Relaxed surfaces of CoTi4Mo (P3m1)

Miller indices refer to the conventional cell with roughly a = 4.4 Å, c = 5.4 Å. A slab's termination, or an adsorbate's site, needn't be the most stable one. Unless it was free, the lattice is the bulk crystal's, which may come from another functional.

A (11-20) slab (4 Co, 4 Mo and 16 Ti atoms, net moment 10.5 μB), relaxed in r2SCAN:
24
Lattice="5.4116 0 0 0 7.6824 0 0 0 21.3532" pbc="T T F"
Ti 3.639 1.282 7.211
Ti 2.473 3.892 7.362
Ti 4.691 6.297 7.357
Ti 0.925 1.248 7.5
Mo 1.924 6.447 7.49
Co 5.303 3.811 7.67
Ti 4.579 2.548 9.529
Mo 1.88 2.571 9.532
Ti 3.563 5.142 9.504
Co 0.003 7.672 9.545
Ti 2.73 0.018 9.556
Ti 0.888 5.164 9.618
Ti 0.888 1.322 11.735
Ti 3.563 1.301 11.849
Co 0.003 3.831 11.808
Ti 2.73 3.859 11.797
Mo 1.88 6.412 11.821
Ti 4.579 6.389 11.824
Co 5.303 7.652 13.683
Mo 1.924 2.606 13.863
Ti 0.925 5.089 13.853
Ti 2.473 0.051 13.991
Ti 4.691 2.456 13.996
Ti 3.639 5.124 14.142

A (11-20) slab with H added as an adsorbate (8 Co, 1 H, 8 Mo and 32 Ti atoms, net moment 20.2 μB), relaxed in r2SCAN with the first 24 atoms held:
49
Lattice="5.4116 7.6824 0 -5.4116 7.6824 0 0 0 21.3532" pbc="T T F"
Ti -1.772 8.965 5.961
Ti 3.639 8.965 5.961
Ti 2.473 3.892 6.112
Ti -0.721 6.297 6.107
Ti 2.473 11.574 6.112
Ti -0.721 13.979 6.107
Mo -3.488 6.447 6.24
Mo 1.924 6.447 6.24
Ti -4.487 8.93 6.25
Ti 0.925 8.93 6.25
Co -0.109 3.811 6.42
Co -0.109 11.493 6.42
Ti -0.833 2.548 8.279
Ti -1.849 5.142 8.254
Ti 3.563 5.142 8.254
Ti -2.682 7.7 8.306
Co 0.003 7.672 8.295
Ti 2.73 7.7 8.306
Ti -0.833 10.231 8.279
Mo -3.532 10.253 8.282
Mo 1.88 10.253 8.282
Co 0.003 15.355 8.295
Ti 0.888 5.164 8.368
Ti 0.888 12.846 8.368
Ti 0.887 1.313 10.489
Ti 0.887 8.998 10.475
Co 0 3.839 10.569
Ti -2.676 3.862 10.551
Mo -3.529 6.409 10.565
Ti -0.821 6.377 10.579
Mo 1.887 6.416 10.569
Ti -1.847 8.976 10.589
Ti 3.561 8.991 10.601
Ti -2.678 11.54 10.553
Co 0 11.515 10.554
Ti -0.834 14.075 10.576
Co -0.105 7.651 12.425
Co 5.312 7.664 12.436
Ti 0.925 5.072 12.645
Mo -3.448 10.246 12.595
Mo 1.912 10.272 12.591
Ti 0.925 12.769 12.596
Ti -2.916 7.73 12.727
Ti 2.474 7.731 12.733
Ti -0.732 10.136 12.749
Ti -0.732 2.498 12.775
Ti -1.764 5.127 12.921
Ti -1.779 12.812 12.889
H -0.351 4.122 13.821

A (11-20) slab with H added as an adsorbate (8 Co, 1 H, 8 Mo and 32 Ti atoms, net moment 20.2 μB), relaxed in r2SCAN with the first 24 atoms held:
49
Lattice="5.4116 7.6824 0 -5.4116 7.6824 0 0 0 21.3532" pbc="T T F"
Ti -1.772 8.965 5.961
Ti 3.639 8.965 5.961
Ti 2.473 3.892 6.112
Ti -0.721 6.297 6.107
Ti 2.473 11.574 6.112
Ti -0.721 13.979 6.107
Mo -3.488 6.447 6.24
Mo 1.924 6.447 6.24
Ti -4.487 8.93 6.25
Ti 0.925 8.93 6.25
Co -0.109 3.811 6.42
Co -0.109 11.493 6.42
Ti -0.833 2.548 8.279
Ti -1.849 5.142 8.254
Ti 3.563 5.142 8.254
Ti -2.682 7.7 8.306
Co 0.003 7.672 8.295
Ti 2.73 7.7 8.306
Ti -0.833 10.231 8.279
Mo -3.532 10.253 8.282
Mo 1.88 10.253 8.282
Co 0.003 15.355 8.295
Ti 0.888 5.164 8.368
Ti 0.888 12.846 8.368
Ti 0.881 1.305 10.486
Ti -2.674 3.86 10.542
Ti 0.883 9.005 10.494
Ti -2.681 11.54 10.539
Co 0.003 3.833 10.559
Mo -3.522 6.398 10.573
Ti -0.838 6.383 10.567
Mo 1.896 6.41 10.565
Ti -1.852 8.981 10.584
Ti 3.552 8.981 10.603
Co -0.009 11.507 10.56
Ti -0.82 14.071 10.573
Co -0.072 7.633 12.397
Co 5.309 7.652 12.435
Ti 0.916 5.101 12.596
Mo -3.507 10.275 12.633
Mo 1.957 10.267 12.604
Ti 0.925 12.759 12.592
Ti -0.719 2.469 12.72
Ti 2.518 7.711 12.735
Ti -2.891 7.742 12.776
Ti -0.805 10.092 12.762
Ti -1.78 5.112 12.894
Ti -1.777 12.784 12.884
H -2.371 9.406 13.871

A (11-20) slab with H added as an adsorbate (8 Co, 1 H, 8 Mo and 32 Ti atoms, net moment 19.8 μB), relaxed in r2SCAN with the first 24 atoms held:
49
Lattice="5.4116 7.6824 0 -5.4116 7.6824 0 0 0 21.3532" pbc="T T F"
Ti -1.772 8.965 5.961
Ti 3.639 8.965 5.961
Ti 2.473 3.892 6.112
Ti -0.721 6.297 6.107
Ti 2.473 11.574 6.112
Ti -0.721 13.979 6.107
Mo -3.488 6.447 6.24
Mo 1.924 6.447 6.24
Ti -4.487 8.93 6.25
Ti 0.925 8.93 6.25
Co -0.109 3.811 6.42
Co -0.109 11.493 6.42
Ti -0.833 2.548 8.279
Ti -1.849 5.142 8.254
Ti 3.563 5.142 8.254
Ti -2.682 7.7 8.306
Co 0.003 7.672 8.295
Ti 2.73 7.7 8.306
Ti -0.833 10.231 8.279
Mo -3.532 10.253 8.282
Mo 1.88 10.253 8.282
Co 0.003 15.355 8.295
Ti 0.888 5.164 8.368
Ti 0.888 12.846 8.368
Ti 0.867 1.307 10.455
Ti -2.675 3.87 10.548
Ti 0.892 8.998 10.483
Co 0.006 3.816 10.559
Mo -3.534 6.422 10.571
Ti -0.835 6.398 10.57
Mo 1.888 6.409 10.573
Ti -1.853 8.99 10.595
Ti 3.556 8.985 10.602
Ti -2.674 11.542 10.553
Co 0.006 11.517 10.565
Ti -0.832 14.066 10.579
Co -0.089 7.658 12.421
Co 5.294 7.666 12.436
Ti 0.906 5.103 12.591
Mo 1.965 10.294 12.596
Ti 0.932 12.799 12.605
Ti -0.699 2.479 12.738
Ti 2.494 7.722 12.739
Ti -2.962 7.795 12.74
Ti -0.693 10.146 12.736
Mo -3.454 10.348 12.663
Ti -1.774 5.156 12.896
Ti -1.771 12.774 12.925
H -2.117 11.009 13.881

A (11-20) slab with N added as an adsorbate (8 Co, 8 Mo, 1 N and 32 Ti atoms, net moment 19 μB), relaxed in r2SCAN with the first 24 atoms held:
49
Lattice="5.4116 7.6824 0 -5.4116 7.6824 0 0 0 21.3532" pbc="T T F"
Ti -1.772 8.965 5.961
Ti 3.639 8.965 5.961
Ti 2.473 3.892 6.112
Ti -0.721 6.297 6.107
Ti 2.473 11.574 6.112
Ti -0.721 13.979 6.107
Mo -3.488 6.447 6.24
Mo 1.924 6.447 6.24
Ti -4.487 8.93 6.25
Ti 0.925 8.93 6.25
Co -0.109 3.811 6.42
Co -0.109 11.493 6.42
Ti -0.833 2.548 8.279
Ti -1.849 5.142 8.254
Ti 3.563 5.142 8.254
Ti -2.682 7.7 8.306
Co 0.003 7.672 8.295
Ti 2.73 7.7 8.306
Ti -0.833 10.231 8.279
Mo -3.532 10.253 8.282
Mo 1.88 10.253 8.282
Co 0.003 15.355 8.295
Ti 0.888 5.164 8.368
Ti 0.888 12.846 8.368
Ti -4.478 8.959 10.502
Ti 0.9 9.014 10.455
Co -0.026 11.519 10.539
Ti 2.693 11.498 10.498
Co 0.004 3.823 10.573
Ti 2.699 3.883 10.559
Ti -0.847 6.338 10.63
Mo -3.509 6.368 10.562
Mo 1.88 6.435 10.592
Ti -1.844 8.976 10.58
Ti 3.611 8.998 10.585
Ti -0.839 14.08 10.571
Co 0.106 7.927 12.447
Co -0.025 15.289 12.448
Mo -3.415 10.249 12.602
Mo 1.866 10.249 12.641
Ti 0.846 12.743 12.583
Ti -0.612 2.353 12.747
Ti 0.827 5.246 12.665
Ti -2.651 7.531 12.728
Ti 2.645 7.77 12.75
Ti -0.832 10.208 12.719
Ti -1.891 4.78 12.878
Ti 3.568 5.135 12.913
N -0.877 6.416 12.868

A (11-20) slab with N added as an adsorbate (8 Co, 8 Mo, 1 N and 32 Ti atoms, net moment 15.8 μB), relaxed in r2SCAN with the first 24 atoms held:
49
Lattice="5.4116 7.6824 0 -5.4116 7.6824 0 0 0 21.3532" pbc="T T F"
Ti -1.772 8.965 5.961
Ti 3.639 8.965 5.961
Ti 2.473 3.892 6.112
Ti -0.721 6.297 6.107
Ti 2.473 11.574 6.112
Ti -0.721 13.979 6.107
Mo -3.488 6.447 6.24
Mo 1.924 6.447 6.24
Ti -4.487 8.93 6.25
Ti 0.925 8.93 6.25
Co -0.109 3.811 6.42
Co -0.109 11.493 6.42
Ti -0.833 2.548 8.279
Ti -1.849 5.142 8.254
Ti 3.563 5.142 8.254
Ti -2.682 7.7 8.306
Co 0.003 7.672 8.295
Ti 2.73 7.7 8.306
Ti -0.833 10.231 8.279
Mo -3.532 10.253 8.282
Mo 1.88 10.253 8.282
Co 0.003 15.355 8.295
Ti 0.888 5.164 8.368
Ti 0.888 12.846 8.368
Ti 0.843 1.294 10.391
Ti -2.658 3.849 10.533
Mo -3.524 6.399 10.526
Ti 0.835 9.032 10.491
Co -0.03 11.539 10.52
Ti -0.83 14.081 10.501
Co 0.008 3.823 10.584
Ti 2.75 3.909 10.627
Ti -0.814 6.371 10.581
Mo 1.848 6.443 10.576
Ti -1.901 8.992 10.64
Ti 3.526 8.94 10.657
Co 5.32 7.702 12.324
Co -0.2 7.716 12.416
Ti 0.975 12.746 12.537
Mo -3.697 10.043 12.613
Mo 1.854 10.32 12.58
Ti 1.097 5.037 12.67
Ti -0.899 10.421 12.699
Ti -0.825 2.448 12.778
Ti -3.001 7.671 12.752
Ti 2.186 7.805 12.799
Ti -1.688 5.154 12.907
N -2.542 11.656 13.002
Ti 3.849 5.626 13.052

A (11-20) slab (8 Co, 8 Mo and 32 Ti atoms, net moment 20.9 μB), relaxed in r2SCAN with the first 24 atoms held:
48
Lattice="5.4116 7.6824 0 -5.4116 7.6824 0 0 0 21.3532" pbc="T T F"
Ti -1.772 8.965 5.961
Ti 3.639 8.965 5.961
Ti 2.473 3.892 6.112
Ti -0.721 6.297 6.107
Ti 2.473 11.574 6.112
Ti -0.721 13.979 6.107
Mo -3.488 6.447 6.24
Mo 1.924 6.447 6.24
Ti -4.487 8.93 6.25
Ti 0.925 8.93 6.25
Co -0.109 3.811 6.42
Co -0.109 11.493 6.42
Ti -0.833 2.548 8.279
Ti -1.849 5.142 8.254
Ti 3.563 5.142 8.254
Ti -2.682 7.7 8.306
Co 0.003 7.672 8.295
Ti 2.73 7.7 8.306
Ti -0.833 10.231 8.279
Mo -3.532 10.253 8.282
Mo 1.88 10.253 8.282
Co 0.003 15.355 8.295
Ti 0.888 5.164 8.368
Ti 0.888 12.846 8.368
Ti 0.886 1.32 10.482
Ti -2.685 3.861 10.546
Ti 0.886 9.003 10.485
Ti -2.682 11.541 10.548
Co 0 3.834 10.559
Mo -3.532 6.413 10.57
Ti -0.832 6.39 10.572
Mo 1.883 6.412 10.573
Ti -1.849 8.986 10.601
Ti 3.562 8.986 10.601
Co 0.002 11.514 10.558
Ti -0.832 14.072 10.573
Co -0.1 7.652 12.432
Co 5.309 7.653 12.434
Ti 0.925 5.097 12.608
Mo -3.486 10.285 12.605
Mo 1.922 10.292 12.612
Ti 0.924 12.777 12.608
Ti -0.724 2.46 12.747
Ti -2.936 7.734 12.74
Ti 2.478 7.738 12.742
Ti -0.716 10.146 12.742
Ti -1.772 5.127 12.887
Ti -1.773 12.808 12.89
